Relaxed surfaces of BaAuC6 (Immm)

Miller indices refer to the conventional cell with roughly a = 4.9 Å, b = 8.6 Å, c = 47.4 Å. A slab's termination, or an adsorbate's site, needn't be the most stable one. Unless it was free, the lattice is the bulk crystal's, which may come from another functional.

A (001) slab (8 Au, 8 Ba and 48 C atoms), relaxed in r2SCAN+rVV10 with the first 29 atoms held:
64
Lattice="4.9396 0 0 0 8.5484 0 0 0 36.6919" pbc="T T F"
Ba 0 4.274 12.995
C 1.237 0.709 15.423
C 3.703 0.709 15.423
C 0 1.42 15.437
C 0 7.128 15.437
C 1.237 7.839 15.423
C 3.703 7.839 15.423
C 2.47 1.417 15.474
C 2.47 2.843 15.474
C 1.235 3.553 15.544
C 3.704 3.553 15.544
C 1.235 4.995 15.544
C 3.704 4.995 15.544
C 2.47 5.706 15.474
C 2.47 7.131 15.474
C 0 2.841 15.565
C 0 5.708 15.565
Ba 0 0 18.15
Ba 2.47 4.274 18.194
Au 2.47 1.422 20.073
Au 0 2.844 20.084
Au 0 5.704 20.084
Au 2.47 7.126 20.073
Ba 0 0 22.108
Ba 2.47 4.274 22.108
Au 2.47 1.422 24.142
Au 0 2.844 24.131
Au 0 5.704 24.131
Au 2.47 7.126 24.142
Ba 2.47 0 7.934
C 1.235 3.563 10.346
C 3.705 3.563 10.346
C 1.235 4.986 10.346
C 3.705 4.986 10.346
C 0 1.425 10.448
C 0 2.849 10.366
C 2.47 2.851 10.402
C 0 5.699 10.366
C 2.47 5.698 10.402
C 0 7.123 10.448
C 1.234 0.713 10.513
C 3.706 0.713 10.513
C 2.47 1.427 10.492
C 2.47 7.122 10.492
C 1.234 7.836 10.513
C 3.706 7.836 10.513
Ba 0 0 26.019
Ba 2.47 4.274 26.015
C 1.235 0.712 28.786
C 3.704 0.712 28.786
C 0 1.425 28.786
C 2.47 1.425 28.758
C 0 2.849 28.757
C 2.47 2.849 28.784
C 1.235 3.562 28.784
C 3.705 3.562 28.784
C 1.235 4.987 28.784
C 3.705 4.987 28.784
C 0 5.699 28.757
C 2.47 5.699 28.784
C 0 7.123 28.786
C 2.47 7.124 28.758
C 1.235 7.836 28.786
C 3.704 7.836 28.786

A (001) slab (16 Au, 16 Ba and 96 C atoms), relaxed in r2SCAN+rVV10 with the first 62 atoms held:
128
Lattice="4.9396 0 0 0 17.0968 0 0 0 39.1204" pbc="T T F"
Ba 0 4.274 12.995
Ba 0 12.823 12.995
C 1.237 0.709 15.423
C 3.703 0.709 15.423
C 0 1.42 15.437
C 0 7.128 15.437
C 1.237 7.839 15.423
C 3.703 7.839 15.423
C 1.237 9.258 15.423
C 3.703 9.258 15.423
C 0 9.968 15.437
C 0 15.677 15.437
C 1.237 16.387 15.423
C 3.703 16.387 15.423
C 2.47 1.417 15.474
C 2.47 2.843 15.474
C 1.235 3.553 15.544
C 3.704 3.553 15.544
C 1.235 4.995 15.544
C 3.704 4.995 15.544
C 2.47 5.706 15.474
C 2.47 7.131 15.474
C 2.47 9.966 15.474
C 2.47 11.391 15.474
C 1.235 12.102 15.544
C 3.704 12.102 15.544
C 1.235 13.543 15.544
C 3.704 13.543 15.544
C 2.47 14.254 15.474
C 2.47 15.679 15.474
C 0 2.841 15.565
C 0 5.708 15.565
C 0 11.389 15.565
C 0 14.256 15.565
Ba 0 0 18.15
Ba 2.47 4.274 18.194
Ba 0 8.548 18.15
Ba 2.47 12.823 18.194
Au 2.47 1.422 20.073
Au 0 2.844 20.084
Au 0 5.704 20.084
Au 2.47 7.126 20.073
Au 2.47 9.971 20.073
Au 0 11.393 20.084
Au 0 14.253 20.084
Au 2.47 15.674 20.073
Ba 0 0 22.108
Ba 2.47 4.274 22.108
Ba 0 8.548 22.108
Ba 2.47 12.823 22.108
Au 2.47 1.422 24.142
Au 0 2.844 24.131
Au 0 5.704 24.131
Au 2.47 7.126 24.142
Au 2.47 9.971 24.142
Au 0 11.393 24.131
Au 0 14.253 24.131
Au 2.47 15.674 24.142
Ba 2.47 4.274 26.021
Ba 2.47 12.823 26.021
Ba 0 0 26.065
Ba 0 8.548 26.065
Ba 2.47 0.009 7.966
C 1.235 3.578 10.341
C 3.704 3.578 10.341
C 1.236 5.004 10.314
C 3.704 5.004 10.314
C 0 5.719 10.314
C 2.47 5.718 10.347
C 0 11.4 10.311
C 2.47 11.4 10.346
C 1.236 12.114 10.313
C 3.704 12.114 10.313
C 1.235 13.541 10.344
C 3.705 13.541 10.344
C 0 2.865 10.371
C 2.47 2.867 10.412
C 0 7.141 10.36
C 2.47 7.14 10.361
C 1.236 7.85 10.368
C 3.704 7.85 10.368
C 1.236 9.269 10.367
C 3.704 9.269 10.367
C 0 9.978 10.358
C 2.47 9.978 10.36
C 0 14.253 10.375
C 2.47 14.251 10.416
C 1.234 0.726 10.535
C 3.705 0.726 10.535
C 0 1.437 10.465
C 2.47 1.437 10.516
C 0 15.681 10.467
C 2.47 15.681 10.518
C 1.234 16.392 10.536
C 3.705 16.392 10.536
C 0 11.383 28.646
C 0 14.257 28.648
C 2.47 9.958 28.728
C 2.47 11.384 28.742
C 1.236 12.096 28.676
C 3.704 12.096 28.676
C 1.236 13.544 28.676
C 3.704 13.544 28.676
C 2.47 14.256 28.743
C 2.47 15.683 28.73
C 1.236 0.716 28.803
C 3.704 0.716 28.803
C 0 1.43 28.807
C 2.47 1.429 28.778
C 0 2.848 28.779
C 2.47 2.848 28.802
C 1.235 3.562 28.802
C 3.705 3.562 28.802
C 1.235 4.982 28.802
C 3.705 4.982 28.802
C 0 5.695 28.778
C 2.47 5.695 28.802
C 0 7.114 28.806
C 2.47 7.114 28.777
C 1.236 7.827 28.802
C 3.704 7.827 28.802
C 1.237 9.248 28.783
C 3.703 9.248 28.783
C 0 9.96 28.772
C 0 15.681 28.773
C 1.237 16.392 28.784
C 3.703 16.392 28.784
Ba 0 12.82 31.158

A (138) slab (40 Au, 40 Ba and 240 C atoms), relaxed in r2SCAN+rVV10 with the first 128 atoms held:
320
Lattice="17.1077 0 0 -8.5466 25.3242 0 0 0 26.771" pbc="T T F"
C 7.117 9.545 11.386
C 9.969 9.547 11.379
C 5.695 9.59 11.408
C 11.391 9.595 11.397
C -2.867 9.68 11.431
C -1.44 9.66 11.423
C 1.419 9.654 11.437
C 2.845 9.674 11.445
Ba -2.15 6.829 11.572
C 9.966 3.929 11.684
C 11.392 3.907 11.675
C 14.244 3.906 11.676
C 15.67 3.928 11.686
C 1.412 4.075 11.746
C 7.116 4.074 11.747
Ba -4.286 16.664 11.716
Ba 4.268 16.664 11.716
C 2.839 4.097 11.755
C 5.69 4.096 11.757
Ba 2.125 1.175 11.859
C -5.705 23.647 12
C -7.132 23.668 12.009
C -2.855 23.733 12.035
C 2.84 23.737 12.023
C 5.691 23.654 11.986
C 7.117 23.674 11.995
C 1.419 23.783 12.045
C -1.433 23.78 12.052
Ba 8.543 12.057 12.446
C 0.704 9.109 12.544
C 3.555 9.076 12.528
C 4.981 9.064 12.521
C 7.826 9.065 12.518
C 9.253 9.079 12.521
C 12.103 9.114 12.533
Ba -0.011 12.098 12.463
Au -1.436 18.538 12.507
Au 1.414 18.529 12.5
Au 7.122 18.526 12.509
Au 9.972 18.537 12.511
C -0.72 9.173 12.573
C 13.527 9.179 12.56
C 9.252 3.426 12.812
C 12.105 3.425 12.812
C 7.828 3.492 12.841
C 13.53 3.493 12.84
C -0.726 3.548 12.865
C 4.976 3.549 12.863
C 0.698 3.616 12.892
C 3.551 3.615 12.893
C 4.977 23.192 13.132
C 7.838 23.187 13.145
Au -2.865 13.84 13.195
Au 2.843 13.836 13.204
Au 5.693 13.827 13.197
Au 11.393 13.829 13.194
Ba 4.268 20.267 13.241
C -7.846 23.252 13.171
C -4.995 23.286 13.184
C -3.569 23.3 13.187
C -0.724 23.301 13.184
C 0.702 23.289 13.176
C 3.553 23.256 13.16
Ba -4.286 20.308 13.259
C 1.417 8.628 13.681
C 2.838 8.582 13.659
C 5.69 8.585 13.652
C 7.112 8.633 13.669
C -2.86 8.692 13.71
C -1.434 8.712 13.718
C 9.962 8.718 13.704
C 11.389 8.698 13.696
Ba 10.679 5.866 13.845
C 7.114 2.945 13.948
C 9.965 2.944 13.949
C 5.688 2.967 13.957
C 11.391 2.966 13.959
C 1.411 3.134 14.03
C 2.837 3.112 14.02
C 14.241 3.113 14.019
C 15.668 3.135 14.028
Ba -0.011 15.702 13.989
Ba 8.543 15.702 13.989
Ba 14.954 0.213 14.132
C 1.412 22.691 14.259
C 2.838 22.711 14.268
C 5.697 22.705 14.282
C 7.124 22.685 14.273
C -7.134 22.77 14.308
C -5.712 22.818 14.325
C -2.86 22.821 14.318
C -1.438 22.775 14.296
Ba 4.264 11.095 14.719
Ba 12.818 11.136 14.736
C -0.724 8.114 14.801
C 0.703 8.102 14.793
C 3.547 8.103 14.791
C 4.974 8.117 14.794
C 13.533 8.147 14.817
C 7.824 8.151 14.806
C 9.248 8.216 14.833
C 12.109 8.211 14.846
Au -5.715 17.576 14.78
Au -2.865 17.567 14.773
Au 2.843 17.563 14.782
Au 5.693 17.574 14.784
C 3.549 2.53 15.114
C 4.974 2.464 15.085
C 7.826 2.463 15.085
C 9.251 2.53 15.113
C 0.697 2.587 15.136
C 12.103 2.586 15.138
C -0.727 2.653 15.166
C 13.527 2.653 15.165
C 0.698 22.23 15.405
C 3.559 22.224 15.418
C -3.576 22.327 15.449
C -0.726 22.294 15.433
C 4.983 22.289 15.444
Au -1.436 12.874 15.477
Au 1.414 12.865 15.47
Au 7.114 12.866 15.467
Au 9.964 12.877 15.468
Ba -0.011 19.305 15.514
Ba 8.543 19.346 15.531
C -5.003 22.339 15.457
C 7.833 22.324 15.457
C 9.26 22.338 15.46
Ba 2.242 8.04 7.684
Ba 8.543 14.097 7.749
Ba -0.009 14.006 7.757
Ba 6.184 2.58 7.881
C 3.624 10.912 8.022
C -3.665 11.05 8.104
C 4.899 11.004 8.09
C 12.185 11.071 8.113
Au 7.206 20.442 8.239
Au 9.953 20.512 8.246
C 7.863 5.195 8.307
C 9.132 5.243 8.327
C 4.906 5.384 8.323
C -0.689 11.524 8.266
C 0.686 11.524 8.266
Au 1.334 20.476 8.26
Au -1.408 20.572 8.27
C 3.597 5.668 8.407
C 7.847 11.678 8.419
C 9.225 11.684 8.422
C 12.209 5.55 8.469
C 13.463 5.614 8.519
Ba 4.28 22.015 8.58
Ba -4.294 22.224 8.637
C 4.879 24.945 8.59
C 3.609 25.008 8.626
C 3.6 0.063 8.726
C -0.71 6.049 8.74
C 0.632 6.098 8.724
C -7.911 25.142 8.7
C 7.94 25.075 8.66
C 9.146 0.099 8.811
C 4.938 0.176 8.781
C 7.862 0.242 8.84
Au -2.875 15.878 8.816
Au 2.86 15.923 8.818
Au 11.418 15.919 8.818
Au 5.685 15.984 8.826
C -2.824 10.593 9.133
C 2.819 10.592 9.15
C 5.727 10.571 9.138
C 11.348 10.589 9.135
C -1.41 10.723 9.184
C 1.401 10.726 9.198
C 7.134 10.766 9.233
C 9.94 10.761 9.224
C 9.961 4.898 9.398
C 11.376 4.978 9.436
C 14.283 4.951 9.442
C 5.664 5.025 9.474
C 7.077 4.955 9.456
C -1.41 5.064 9.488
C 2.84 5.189 9.528
C 1.407 5.271 9.585
Ba -0.032 17.648 9.579
Ba 8.58 17.651 9.581
C -7.095 24.582 9.696
C 5.701 24.58 9.678
C 7.108 24.616 9.69
C -5.679 24.663 9.719
C 2.801 24.68 9.734
C -2.856 24.843 9.817
C 1.405 24.834 9.8
C -1.451 24.889 9.842
Ba 4.339 13.148 9.972
Ba -4.333 13.142 10.069
C 12.1 10.052 10.24
C 13.531 10.078 10.247
C 4.987 10.036 10.256
C -0.721 10.133 10.282
C 0.704 10.136 10.294
C 3.56 10.092 10.279
C 7.829 10.097 10.28
C 9.251 10.09 10.273
Au 5.653 19.44 10.31
Au -5.656 19.528 10.349
Au 2.885 19.472 10.325
Au -2.901 19.544 10.354
C 12.104 4.435 10.55
C 13.534 4.381 10.527
C 9.248 4.433 10.554
C -0.71 4.461 10.571
C 7.824 4.5 10.59
C 0.709 4.59 10.628
C 3.542 4.595 10.622
C 4.964 4.596 10.637
C -7.849 24.129 10.839
C 4.969 24.14 10.841
C -4.977 24.165 10.874
C -3.563 24.244 10.909
C 3.547 24.176 10.86
C 7.838 24.186 10.859
C -0.723 24.341 10.945
C 0.696 24.349 10.947
Au -1.401 14.799 10.973
Au 1.405 14.796 10.963
Au 7.138 14.833 10.984
Au 9.939 14.829 10.989
Ba 8.546 21.196 11.036
Ba -0.004 21.262 11.054
C -1.431 7.527 15.902
C 1.417 7.462 15.859
C 2.84 7.477 15.869
C 5.676 7.578 15.912
C 7.101 7.605 15.922
C 14.252 7.58 15.928
C 9.967 7.729 15.994
C 11.399 7.738 16.003
C 5.678 1.821 16.146
Ba -4.296 14.799 16.148
Ba 4.271 14.767 16.123
C 7.108 1.841 16.151
C 2.845 2.03 16.237
C 9.958 1.984 16.225
C 11.387 2.038 16.249
C 1.422 2.131 16.277
C 14.239 2.238 16.336
C 15.674 2.237 16.331
C 2.841 21.739 16.546
C 1.422 21.757 16.543
C -5.715 21.841 16.589
C 5.695 21.78 16.573
C 7.115 21.829 16.593
C -7.136 21.876 16.61
C -2.861 21.87 16.592
C -1.445 21.855 16.586
C 0.729 6.779 16.905
C 3.534 6.788 16.904
C -0.702 6.866 16.94
Ba 0.014 10.076 16.918
C 4.952 6.923 16.957
C 13.536 7.012 17.021
C 7.814 7.075 17.045
Ba 8.488 10.175 17.009
Au 1.43 16.539 16.956
Au -1.479 16.577 16.983
Au 7.101 16.576 16.96
Au 10.022 16.621 16.997
C 9.235 7.138 17.079
C 12.124 7.111 17.072
C 4.979 1.205 17.237
C 7.804 1.218 17.225
C 9.22 1.341 17.267
C 3.541 1.458 17.35
C 12.11 1.555 17.39
C 13.515 1.727 17.468
C 0.74 1.816 17.482
C 16.425 1.805 17.478
Au -2.889 11.992 17.676
Au 2.857 11.992 17.677
Au 5.653 12.039 17.688
Au 11.414 12.036 17.69
C 3.557 21.248 17.688
C 4.971 21.243 17.683
C 0.694 21.312 17.703
C 7.843 21.294 17.708
C 9.253 21.33 17.727
C -4.993 21.366 17.731
C -0.726 21.385 17.734
C 2.821 5.922 17.808
C 1.448 5.951 17.825
C -3.573 21.427 17.758
C -1.488 6.228 17.946
C 5.742 6.345 17.985
C 14.329 6.36 17.983
Ba 4.231 18.376 18.041
C 7.036 6.47 18.05
C 10.039 6.631 18.115
C 11.309 6.604 18.095
Ba -4.214 18.565 18.097
C 5.711 0.412 18.205
C 7.099 0.403 18.175
Ba -0.028 14.007 18.247
Ba 8.566 14.069 18.246
C 10.024 0.739 18.282
C 11.291 0.937 18.347
C 14.344 1.425 18.56
C 2.854 1.472 18.632
C 15.614 1.523 18.608
Ba 4.728 3.797 18.569
C 1.507 1.718 18.692
C 5.758 20.593 18.684
C 7.05 20.619 18.662
C 10.042 20.705 18.726
C 2.772 20.703 18.754
C -5.762 20.778 18.786
C 1.472 20.848 18.796
Ba -4.953 24.156 18.812
C -2.805 21.023 18.895
C -1.485 21.076 18.901
Ba -0.081 4.064 19.329
Ba 0.115 23.681 19.327

A (015) slab (16 Au, 16 Ba and 96 C atoms), relaxed in r2SCAN+rVV10 with the first 59 atoms held:
128
Lattice="4.9396 0 0 2.4698 31.6316 0 0 0 30.1368" pbc="T T F"
C 4.94 7.745 12.35
Ba 2.47 28.907 12.281
C 2.47 7.708 12.381
Au 4.94 26.529 12.531
C 4.94 1.1 12.629
C 2.47 1.169 12.568
C 1.233 14.807 12.645
C 3.707 14.807 12.645
C 1.234 8.172 12.923
C 3.705 8.172 12.923
C 1.235 1.598 13.139
C 3.704 1.598 13.139
C 1.233 15.765 13.691
C 3.707 15.765 13.691
C 1.234 9.136 13.974
C 3.705 9.136 13.974
C 1.235 2.572 14.202
C 3.704 2.572 14.202
C 2.47 16.256 14.206
C 4.94 16.281 14.179
Au 2.47 22.576 14.225
C 4.94 9.669 14.449
Ba 4.94 20.217 14.447
C 2.47 9.635 14.483
Au 4.94 28.451 14.628
C 4.94 3.038 14.743
C 2.47 3.104 14.679
Ba 2.47 25.99 14.954
C 4.94 17.244 15.23
C 2.47 17.31 15.166
Au 4.94 23.529 15.28
C 4.94 10.713 15.425
Ba 2.47 0.131 15.462
C 2.47 10.678 15.46
C 2.47 4.067 15.73
C 4.94 4.092 15.703
C 3.705 17.776 15.706
C 6.174 17.776 15.706
Au 2.47 29.403 15.684
C 1.235 11.212 15.935
C 3.704 11.212 15.935
C 1.237 4.582 16.218
C 3.703 4.582 16.218
C 3.705 18.75 16.769
C 6.174 18.75 16.769
C 1.235 12.176 16.986
C 3.704 12.176 16.986
C 1.237 5.541 17.264
C 3.703 5.541 17.264
C 2.47 19.247 17.28
C 4.94 19.178 17.341
Au 4.94 25.451 17.378
C 4.94 12.639 17.528
C 2.47 12.602 17.559
Ba 2.47 23.072 17.628
C 2.47 5.982 17.82
C 4.94 6.011 17.797
Au 2.47 31.336 17.793
Ba 2.47 16.383 17.96
C 3.708 27.84 8.602
C 6.171 27.84 8.602
Ba 4.94 25.422 8.758
C 2.47 28.509 8.853
C 4.94 28.519 8.877
Au 4.94 21.84 9.39
C 2.47 29.811 9.509
C 4.94 29.792 9.565
Au 2.47 23.114 9.858
C 3.705 30.382 9.948
C 6.175 30.382 9.948
Ba 2.47 10.096 10.667
Ba 4.94 3.699 10.92
C 3.705 31.421 10.935
C 6.174 31.421 10.935
C 1.235 6.013 11.025
C 3.705 6.013 11.025
C 1.235 12.432 11.02
C 3.705 12.432 11.02
Au 4.94 19.645 11.202
C 2.47 6.596 11.427
C 4.94 6.624 11.422
C 2.47 13.073 11.368
C 4.94 13.06 11.357
C 2.47 0.236 11.483
C 4.94 0.25 11.476
Ba 2.47 17.555 11.51
Au 2.47 25.474 11.483
Au 2.47 20.801 12.038
Ba 4.94 23.294 12.058
C 2.47 14.27 12.186
C 4.94 14.268 12.168
Ba 4.94 28.755 18.004
Ba 4.94 2.95 18.406
C 2.47 20.095 18.427
C 4.94 20.101 18.423
Au 2.47 26.374 18.352
C 2.47 7.153 18.701
C 4.94 7.151 18.692
C 2.47 13.436 18.718
C 4.94 13.478 18.681
Au 2.47 0.724 18.928
C 3.704 20.527 18.981
C 6.175 20.527 18.981
C 1.238 7.769 19.062
C 3.701 7.769 19.062
Ba 4.94 10.077 19.248
C 1.232 13.899 19.258
C 3.707 13.899 19.258
C 3.704 21.519 20.005
C 6.175 21.519 20.005
C 1.232 14.976 20.207
C 3.708 14.976 20.207
Au 2.47 28.464 20.237
C 4.94 22.071 20.435
C 4.94 15.652 20.474
C 2.47 22.058 20.476
C 2.47 15.572 20.592
C 2.47 17.017 20.845
C 4.94 17.089 20.782
C 3.682 17.747 20.79
C 6.197 17.747 20.79
Ba 2.47 31.546 21.113
C 4.94 23.272 21.232
Au 4.94 29.613 21.166
C 2.47 23.283 21.256
Ba 4.94 26.26 21.315
C 3.707 23.921 21.565
C 6.172 23.921 21.565

A (015) slab (24 Au, 24 Ba and 144 C atoms), relaxed in r2SCAN+rVV10 with the first 60 atoms held:
192
Lattice="4.9396 0 0 2.4698 31.6316 0 0 0 36.4392" pbc="T T F"
C 4.94 10.713 15.425
Ba 2.47 0.131 15.462
C 2.47 10.678 15.46
C 2.47 4.067 15.73
C 4.94 4.092 15.703
C 3.705 17.776 15.706
C 6.174 17.776 15.706
Au 2.47 29.403 15.684
C 1.235 11.212 15.935
C 3.704 11.212 15.935
C 1.237 4.582 16.218
C 3.703 4.582 16.218
C 3.705 18.75 16.769
C 6.174 18.75 16.769
C 1.235 12.176 16.986
C 3.704 12.176 16.986
C 1.237 5.541 17.264
C 3.703 5.541 17.264
C 2.47 19.247 17.28
C 4.94 19.178 17.341
Au 4.94 25.451 17.378
C 4.94 12.639 17.528
C 2.47 12.602 17.559
Ba 2.47 23.072 17.628
C 2.47 5.982 17.82
C 4.94 6.011 17.797
Au 2.47 31.336 17.793
Ba 2.47 16.383 17.96
Ba 4.94 28.877 18.106
Ba 4.94 9.74 18.251
C 2.47 20.112 18.414
C 4.94 20.141 18.391
Au 2.47 26.419 18.419
Ba 4.94 3.051 18.583
C 2.47 13.484 18.683
C 4.94 13.521 18.652
Au 2.47 0.673 18.833
C 2.47 6.945 18.87
C 4.94 6.876 18.931
C 3.707 20.582 18.948
C 6.172 20.582 18.948
C 1.234 13.948 19.225
C 3.705 13.948 19.225
C 1.235 7.373 19.442
C 3.704 7.373 19.442
C 3.707 21.541 19.993
C 6.172 21.541 19.993
C 1.234 14.911 20.277
C 3.705 14.911 20.277
C 1.235 8.348 20.505
C 3.704 8.348 20.505
C 2.47 22.031 20.508
C 4.94 22.057 20.481
Au 2.47 28.352 20.527
Ba 4.94 25.992 20.749
C 2.47 15.41 20.786
C 4.94 15.445 20.752
Au 2.47 2.595 20.931
C 4.94 8.813 21.045
C 2.47 8.879 20.981
C 3.707 27.752 8.761
C 6.172 27.752 8.761
Ba 4.94 25.327 8.874
C 2.47 28.432 8.978
C 4.94 28.438 9.011
Au 4.94 21.747 9.542
C 4.94 29.74 9.647
C 2.47 29.765 9.578
Au 2.47 22.98 9.973
C 3.705 30.345 10.006
C 6.175 30.345 10.006
Ba 4.94 3.399 10.698
C 3.705 31.416 10.956
C 6.174 31.416 10.956
Ba 2.47 9.531 11.211
Au 4.94 19.533 11.309
C 2.47 0.265 11.476
C 4.94 0.266 11.478
Au 2.47 25.351 11.547
C 1.237 5.489 11.66
C 3.703 5.489 11.66
C 1.234 11.806 11.788
C 3.705 11.806 11.788
Ba 2.47 17.504 11.869
C 2.47 6.038 12.103
C 4.94 6.057 12.105
C 4.94 12.445 12.099
C 2.47 12.46 12.109
Au 2.47 20.79 12.114
Ba 4.94 23.232 12.204
Ba 2.47 28.669 12.212
C 2.47 1.244 12.519
C 4.94 1.183 12.576
Au 4.94 26.461 12.561
C 2.47 13.733 12.798
C 4.94 13.725 12.786
C 2.47 7.179 13.012
C 4.94 7.211 12.985
C 1.236 1.699 13.071
C 3.704 1.699 13.071
C 1.232 14.336 13.156
C 3.707 14.336 13.156
C 1.235 7.77 13.413
C 3.705 7.77 13.413
C 1.231 15.531 13.947
C 3.709 15.531 13.947
C 1.236 2.659 14.129
C 3.704 2.659 14.129
C 1.235 8.966 14.199
C 3.705 8.966 14.199
C 4.94 16.126 14.333
C 2.47 16.092 14.381
Au 2.47 22.517 14.427
Ba 4.94 20.207 14.476
C 2.47 9.551 14.593
C 4.94 9.559 14.588
Au 4.94 28.451 14.622
C 2.47 3.137 14.654
C 4.94 3.111 14.675
Ba 2.47 25.983 14.989
C 2.47 17.278 15.193
C 4.94 17.213 15.274
Au 4.94 23.462 15.453
Ba 4.94 0.131 21.252
C 2.47 22.995 21.546
C 2.47 16.571 21.615
C 4.94 16.578 21.613
C 4.94 22.979 21.558
Au 4.94 29.299 21.614
Ba 2.47 5.891 21.706
C 4.94 10.027 21.821
Au 4.94 3.543 21.944
C 2.47 9.977 21.902
C 3.704 17.17 22
C 6.176 17.17 22
C 3.704 23.448 22.091
C 6.175 23.448 22.091
C 1.238 10.593 22.252
C 3.702 10.593 22.252
C 3.703 18.371 22.771
C 6.176 18.371 22.771
C 1.237 11.795 23.028
C 3.702 11.795 23.028
C 3.704 24.396 23.145
C 6.175 24.396 23.145
C 2.47 18.945 23.193
C 4.94 18.965 23.163
C 2.47 12.405 23.399
C 4.94 12.4 23.384
C 2.47 24.89 23.65
C 4.94 24.874 23.666
Au 4.94 31.3 23.665
Au 4.94 5.553 23.979
C 4.94 20.086 24.048
Ba 2.47 29.008 23.967
C 2.47 13.686 24.083
C 4.94 13.673 24.074
C 2.47 20.081 24.056
Ba 2.47 2.987 24.322
Ba 4.94 8.854 24.371
C 1.237 14.322 24.395
C 3.703 14.322 24.395
C 3.705 20.626 24.507
C 6.174 20.626 24.507
Au 4.94 0.628 24.655
C 2.47 25.853 24.69
C 4.94 25.861 24.685
Ba 4.94 16.561 24.987
Au 2.47 6.66 25.054
C 3.706 26.338 25.202
C 6.174 26.338 25.202
C 3.706 21.697 25.453
C 6.173 21.697 25.453
C 2.47 22.213 25.926
C 4.94 22.219 25.938
C 3.707 27.358 26.202
C 6.172 27.358 26.202
Au 4.94 2.669 26.589
C 2.47 27.904 26.671
C 4.94 27.889 26.667
C 2.47 23.269 26.915
C 4.94 23.279 26.93
Ba 4.94 5.81 27.245
C 3.705 23.805 27.408
C 6.174 23.805 27.408
Ba 2.47 0.378 27.509
Au 2.47 3.82 27.487
C 2.47 29.083 27.54
C 4.94 29.052 27.536
C 3.71 29.682 27.906
C 6.169 29.682 27.906
Ba 2.47 25.801 28.615
